Relaxed point defects in MgSiP2 (I-42d)

Each is one defect in a periodic cell, named by the atoms that it adds and removes. Nearby atoms may have rearranged, and its site needn't be the most stable one. Unless it was free, the lattice is the bulk crystal's, which may come from another functional.

One P vacancy (Mg12P23Si12, atomic moments summing to 0.5 μB), loosely relaxed in r2SCAN:
47
Lattice="-8.5836 2.8612 -5.0958 -2.8612 8.5836 5.0958 2.8612 8.5836 -5.0958" pbc="T T T"
Mg -5.699 8.591 -7.663
Si -2.983 11.377 -7.653
P -7.047 12.635 -6.476
P -7.191 6.983 -6.443
P -4.295 10.177 -6.268
Mg -8.53 14.289 -5.167
Si -5.904 5.744 -5.072
Si -5.73 11.422 -5.085
Mg -2.844 14.273 -5.065
Si -5.7 17.121 -5.094
Mg -2.847 8.516 -5.022
Mg -8.364 2.944 -4.869
P 1.22 7.173 -3.852
P -4.611 7.116 -3.809
P -6.951 10.016 -3.821
P -1.168 10.024 -3.832
P -4.564 12.858 -3.786
P -6.911 15.71 -3.825
Mg -8.447 5.699 -2.743
Mg -2.899 5.704 -2.564
Si -5.74 8.586 -2.555
Si 0.029 8.59 -2.586
Mg -2.863 11.438 -2.547
Mg -8.594 11.462 -2.548
Si -5.766 14.287 -2.51
Mg -2.812 17.182 -2.467
P -4.332 4.006 -1.321
P -7.141 7.347 -1.302
P -1.449 7.433 -1.329
P -4.325 9.787 -1.272
P -1.412 13.124 -1.291
P -4.294 15.479 -1.263
P -1.317 1.678 -1.172
P -9.986 9.798 -1.207
P -7.252 13.145 -1.215
Mg -0.035 5.762 -0.054
Si -2.854 2.876 -0.01
Si -2.868 8.608 -0.023
Mg -5.787 11.458 -0.005
Si -2.842 14.299 -0.012
P -1.658 10.031 1.237
P -4.062 12.875 1.246
P -1.661 4.313 1.267
P -4.032 7.17 1.272
P -7.403 9.979 1.3
Si -2.859 11.463 2.518
Si -2.843 5.764 2.573

One P vacancy (Mg12P23Si12, charge +3), relaxed in HSE06:
47
Lattice="-8.5836 2.8612 -5.0958 -2.8612 8.5836 5.0958 2.8612 8.5836 -5.0958" pbc="T T T"
Mg -5.728 8.507 -7.733
Mg -5.966 14.546 -7.411
Si -2.598 11.006 -7.239
P -4.371 10.171 -6.351
P -7.099 12.576 -6.417
P -7.273 6.903 -6.327
Si -5.478 6.124 -5.464
Si -5.706 11.469 -5.051
Si -5.735 17.14 -5.089
Mg -2.806 8.511 -5.005
Si 0.046 11.451 -5.038
Mg -2.855 14.325 -5.027
P -6.898 15.676 -3.873
P -4.578 7.108 -3.752
P 1.129 7.073 -3.771
P -6.916 10.042 -3.834
P -1.148 10.015 -3.814
P -4.491 12.859 -3.807
Mg -2.824 5.655 -2.564
Si -5.75 8.642 -2.554
Mg -8.617 11.457 -2.604
Si -5.674 14.307 -2.591
Si -0.013 8.563 -2.549
Mg -2.819 11.443 -2.529
P -7.113 7.418 -1.25
P -1.489 7.418 -1.316
P -9.977 9.797 -1.26
P -4.306 9.793 -1.295
P -7.167 13.14 -1.348
P -1.405 13.138 -1.278
P -4.288 15.491 -1.283
P -1.402 1.709 -1.246
P -4.291 4.027 -1.207
Mg -0.254 16.951 -0.165
Mg -0.005 11.4 -0.062
Mg -0.038 5.836 -0.008
Si -2.896 8.595 -0.028
Mg -5.702 11.485 -0.033
Si -2.875 14.272 -0.028
P -1.684 4.385 1.25
P -1.671 10.003 1.216
P -7.414 10.06 1.232
P -4.053 7.192 1.288
P -4.046 12.844 1.25
Si -2.864 11.395 2.47
Si -2.873 5.775 2.558
Mg -5.717 8.609 2.556

One P vacancy (Mg12P23Si12, charge +2, atomic moments summing to 0.3 μB), relaxed in HSE06:
47
Lattice="-8.5836 2.8612 -5.0958 -2.8612 8.5836 5.0958 2.8612 8.5836 -5.0958" pbc="T T T"
Mg -5.728 8.512 -7.73
Mg -5.87 14.482 -7.548
Si -2.612 11.059 -7.313
P -7.203 6.943 -6.404
P -4.366 10.206 -6.384
P -7.092 12.605 -6.439
Si -5.713 5.835 -5.205
Si -5.714 11.473 -5.065
Si -5.73 17.122 -5.105
Mg -2.83 8.528 -5.045
Mg -2.86 14.319 -5.05
P -6.913 10.026 -3.853
P -6.897 15.685 -3.863
P -4.576 7.139 -3.809
P 1.151 7.114 -3.801
P -1.161 10.026 -3.835
P -4.512 12.87 -3.807
Mg -2.849 5.713 -2.599
Si -5.722 8.622 -2.572
Si -0.008 8.582 -2.568
Mg -8.582 11.468 -2.597
Si -5.713 14.296 -2.556
Mg -2.834 11.446 -2.538
P -1.397 1.711 -1.258
P -7.116 7.406 -1.284
P -1.465 7.425 -1.319
P -9.968 9.795 -1.268
P -4.302 9.79 -1.291
P -7.19 13.14 -1.298
P -1.411 13.141 -1.285
P -4.289 15.494 -1.29
P -4.277 4.043 -1.243
Mg -0.01 5.792 -0.061
Mg 0.005 11.416 -0.058
Mg -5.705 11.497 -0.056
Mg -0.174 17.018 -0.133
Si -2.817 2.871 0.036
Si -2.874 8.606 -0.029
Si -2.871 14.289 -0.025
P -1.677 4.379 1.235
P -7.388 10.032 1.214
P -1.671 10.017 1.235
P -4.049 12.863 1.249
P -4.038 7.181 1.268
Si -2.849 11.441 2.498
Si -2.864 5.77 2.555
Mg -5.696 8.594 2.558

One P vacancy (Mg12P23Si12, charge +1), relaxed in HSE06:
47
Lattice="-8.5836 2.8612 -5.0958 -2.8612 8.5836 5.0958 2.8612 8.5836 -5.0958" pbc="T T T"
Mg -5.751 11.363 -10.117
Mg -5.717 8.517 -7.583
P -7.096 12.647 -6.457
P -4.304 10.306 -6.427
P -7.162 6.839 -6.292
Mg -2.867 8.587 -5.122
Si -5.714 11.471 -5.118
Mg -2.856 14.312 -5.073
Si -5.719 17.137 -5.091
Si -5.744 5.651 -5.011
P -6.899 10.017 -3.871
P -1.176 10.016 -3.858
P -4.565 7.136 -3.821
P 1.174 7.094 -3.757
P -4.548 12.878 -3.811
P -6.911 15.711 -3.813
Si -5.713 2.879 -2.592
Mg -2.842 5.735 -2.564
Mg -8.614 5.808 -2.607
Si -5.718 8.606 -2.569
Si -0.002 8.593 -2.57
Mg -8.569 11.433 -2.574
Mg -2.852 11.447 -2.569
Si -5.743 14.287 -2.519
Mg -2.86 17.178 -2.487
P -4.301 4.062 -1.305
P -7.139 7.39 -1.306
P -1.437 7.434 -1.292
P -4.285 9.78 -1.292
P -1.427 13.128 -1.282
P -1.374 1.671 -1.195
P -9.99 9.791 -1.237
P -7.188 13.088 -1.233
P -4.303 15.468 -1.247
Mg -0.006 5.752 -0.05
Si -2.857 2.88 -0.006
Si -2.866 8.603 -0.007
Mg -5.704 11.44 -0.005
Mg 0.02 11.439 -0.043
Si -2.864 14.274 0.013
P -1.698 4.354 1.244
P -4.057 7.19 1.285
P -7.4 10.019 1.257
P -1.653 10.012 1.26
P -4.032 12.844 1.302
Si -2.876 5.77 2.567
Si -2.831 11.414 2.56

One P vacancy (Mg12P23Si12, atomic moments summing to 0.5 μB), relaxed in HSE06:
47
Lattice="-8.5836 2.8612 -5.0958 -2.8612 8.5836 5.0958 2.8612 8.5836 -5.0958" pbc="T T T"
Mg -5.699 8.593 -7.666
Si -2.997 11.404 -7.666
P -7.047 12.628 -6.466
P -7.177 6.977 -6.433
P -4.285 10.181 -6.28
Mg -8.534 14.289 -5.165
Si -5.911 5.717 -5.061
Si -5.719 11.418 -5.088
Mg -2.84 14.269 -5.078
Si -5.69 17.125 -5.088
Mg -2.85 8.517 -5.021
Mg -8.383 2.935 -4.889
P 1.214 7.178 -3.851
P -4.623 7.112 -3.823
P -6.944 10.015 -3.822
P -1.162 10.023 -3.832
P -4.564 12.864 -3.796
P -6.906 15.71 -3.829
Mg -8.463 5.703 -2.721
Mg -2.907 5.703 -2.57
Si -5.729 8.588 -2.558
Si 0.026 8.592 -2.579
Mg -2.865 11.438 -2.554
Mg -8.59 11.464 -2.547
Si -5.762 14.287 -2.512
Mg -2.817 17.181 -2.474
P -4.33 3.991 -1.323
P -7.136 7.354 -1.307
P -1.456 7.434 -1.329
P -4.32 9.786 -1.266
P -1.415 13.128 -1.293
P -4.292 15.475 -1.262
P -1.321 1.677 -1.175
P -9.979 9.794 -1.206
P -7.249 13.153 -1.218
Mg -0.032 5.763 -0.057
Si -2.849 2.877 -0.01
Si -2.867 8.607 -0.016
Mg -5.789 11.46 -0.001
Si -2.843 14.3 -0.006
P -1.661 10.035 1.244
P -1.66 4.314 1.269
P -4.033 7.164 1.274
P -7.413 9.99 1.31
P -4.057 12.872 1.253
Si -2.854 11.465 2.53
Si -2.839 5.764 2.574

One P vacancy (Mg12P23Si12, charge -1), relaxed in HSE06:
47
Lattice="-8.5836 2.8612 -5.0958 -2.8612 8.5836 5.0958 2.8612 8.5836 -5.0958" pbc="T T T"
Mg -5.684 8.657 -7.713
Si -3.131 11.352 -7.715
P -7.169 7.063 -6.519
P -6.99 12.633 -6.506
P -4.263 10.112 -6.196
Mg -8.508 14.274 -5.19
Si -5.715 11.39 -5.087
Mg -2.836 14.238 -5.087
Si -5.665 17.1 -5.086
Si -6.086 5.757 -5.023
Mg -2.843 8.478 -4.954
Mg -8.164 3.025 -4.76
P 1.239 7.239 -3.924
P -4.657 7.105 -3.825
P -6.965 10.019 -3.803
P -1.155 10.032 -3.823
P -4.588 12.862 -3.776
P -6.908 15.704 -3.828
Mg -8.331 5.673 -2.872
Mg -2.954 5.687 -2.573
Si -5.728 8.583 -2.553
Si 0.054 8.6 -2.595
Mg -2.877 11.436 -2.55
Mg -8.598 11.481 -2.528
Si -5.801 14.276 -2.477
Mg -2.784 17.175 -2.442
P -4.373 3.939 -1.366
P -1.46 7.445 -1.355
P -7.133 7.326 -1.323
P -1.408 13.127 -1.298
P -4.292 15.469 -1.257
P -9.965 9.787 -1.184
P -4.34 9.797 -1.245
P -7.324 13.19 -1.163
P -1.272 1.673 -1.136
Mg -0.04 5.768 -0.077
Si -2.856 2.879 -0.033
Si -2.864 8.613 -0.02
Mg -5.854 11.466 0.019
Si -2.833 14.307 -0.004
P -1.663 10.05 1.239
P -4.073 12.875 1.235
P -1.652 4.3 1.263
P -4.022 7.153 1.267
P -7.411 9.939 1.352
Si -2.861 11.495 2.533
Si -2.817 5.762 2.575

One P vacancy (Mg12P23Si12, charge -3), relaxed in HSE06:
47
Lattice="-8.5836 2.8612 -5.0958 -2.8612 8.5836 5.0958 2.8612 8.5836 -5.0958" pbc="T T T"
Mg -5.692 8.709 -7.727
Si -3.214 11.659 -7.488
P -7.185 7.055 -6.566
P -7.028 12.575 -6.405
P -4.279 10.149 -6.171
Mg -8.503 14.309 -5.22
Si -6.062 5.682 -5.124
Mg -2.813 14.233 -5.099
Si -5.745 11.362 -5.02
Mg -8.331 3.1 -4.854
Mg -2.854 8.492 -4.95
P 1.223 7.226 -3.982
P -4.664 7.062 -3.849
P -1.088 9.991 -3.81
P -4.574 12.866 -3.8
P -6.912 15.759 -3.849
P -6.979 9.968 -3.749
Mg -8.057 5.282 -2.716
Si 0.077 8.538 -2.567
Mg -2.847 11.421 -2.597
Mg -2.976 5.648 -2.542
Si -5.741 8.513 -2.533
Mg -8.619 11.499 -2.55
Si -5.764 14.316 -2.545
P -1.298 1.634 -1.278
P -1.451 7.377 -1.322
P -4.329 9.77 -1.282
P -7.253 13.212 -1.259
P -1.424 13.152 -1.329
P -4.289 15.534 -1.322
P -4.238 3.918 -1.168
P -7.145 7.344 -1.229
P -10.04 9.852 -1.186
Si -2.867 14.337 -0.053
Mg -0.049 5.671 0.004
Si -8.57 8.632 0.008
Si -2.876 8.582 -0.035
Mg -5.865 11.45 -0.038
Si -2.68 2.843 0.062
P -1.669 10.062 1.176
P -4.116 12.885 1.168
P -4.035 7.169 1.28
P -7.593 10.174 1.352
P -1.493 4.174 1.481
Si -2.79 5.759 2.547
Mg -5.749 8.702 2.488
Si -2.895 11.496 2.458

One P vacancy (Mg12P23Si12, charge -2, atomic moments summing to 0.2 μB), relaxed in HSE06:
47
Lattice="-8.5836 2.8612 -5.0958 -2.8612 8.5836 5.0958 2.8612 8.5836 -5.0958" pbc="T T T"
Mg -5.68 8.693 -7.722
Si -3.162 11.583 -7.554
P -7.171 7.069 -6.548
P -7.007 12.609 -6.44
P -4.267 10.146 -6.19
Mg -8.505 14.293 -5.203
Si -6.056 5.733 -5.077
Mg -2.825 14.247 -5.069
Mg -2.844 8.502 -4.956
Si -5.738 11.371 -5.047
Mg -8.391 3.026 -4.915
P 1.203 7.213 -3.935
P -4.641 7.093 -3.835
P -6.962 9.989 -3.758
P -1.112 10.01 -3.803
P -4.585 12.856 -3.78
P -6.911 15.739 -3.845
Mg -8.058 5.32 -2.813
Si 0.063 8.568 -2.555
Mg -2.86 11.424 -2.567
Mg -2.962 5.668 -2.548
Si -5.731 8.537 -2.53
Mg -8.607 11.495 -2.539
Si -5.786 14.303 -2.518
P -1.326 1.67 -1.264
P -7.146 7.322 -1.28
P -1.444 7.39 -1.318
P -4.334 9.781 -1.256
P -1.423 13.131 -1.308
P -4.3 15.522 -1.308
P -4.284 3.946 -1.22
P -10.008 9.813 -1.206
P -7.284 13.21 -1.22
Si -2.756 2.869 0.039
Mg -0.037 5.697 -0.002
Si -8.557 8.584 0.001
Si -2.862 8.595 -0.031
Mg -5.859 11.469 -0.018
Si -2.866 14.331 -0.047
P -1.672 10.061 1.208
P -4.094 12.89 1.19
P -4.008 7.158 1.277
P -7.542 10.108 1.329
P -1.541 4.2 1.418
Mg -5.733 8.669 2.524
Si -2.876 11.512 2.487
Si -2.798 5.73 2.558
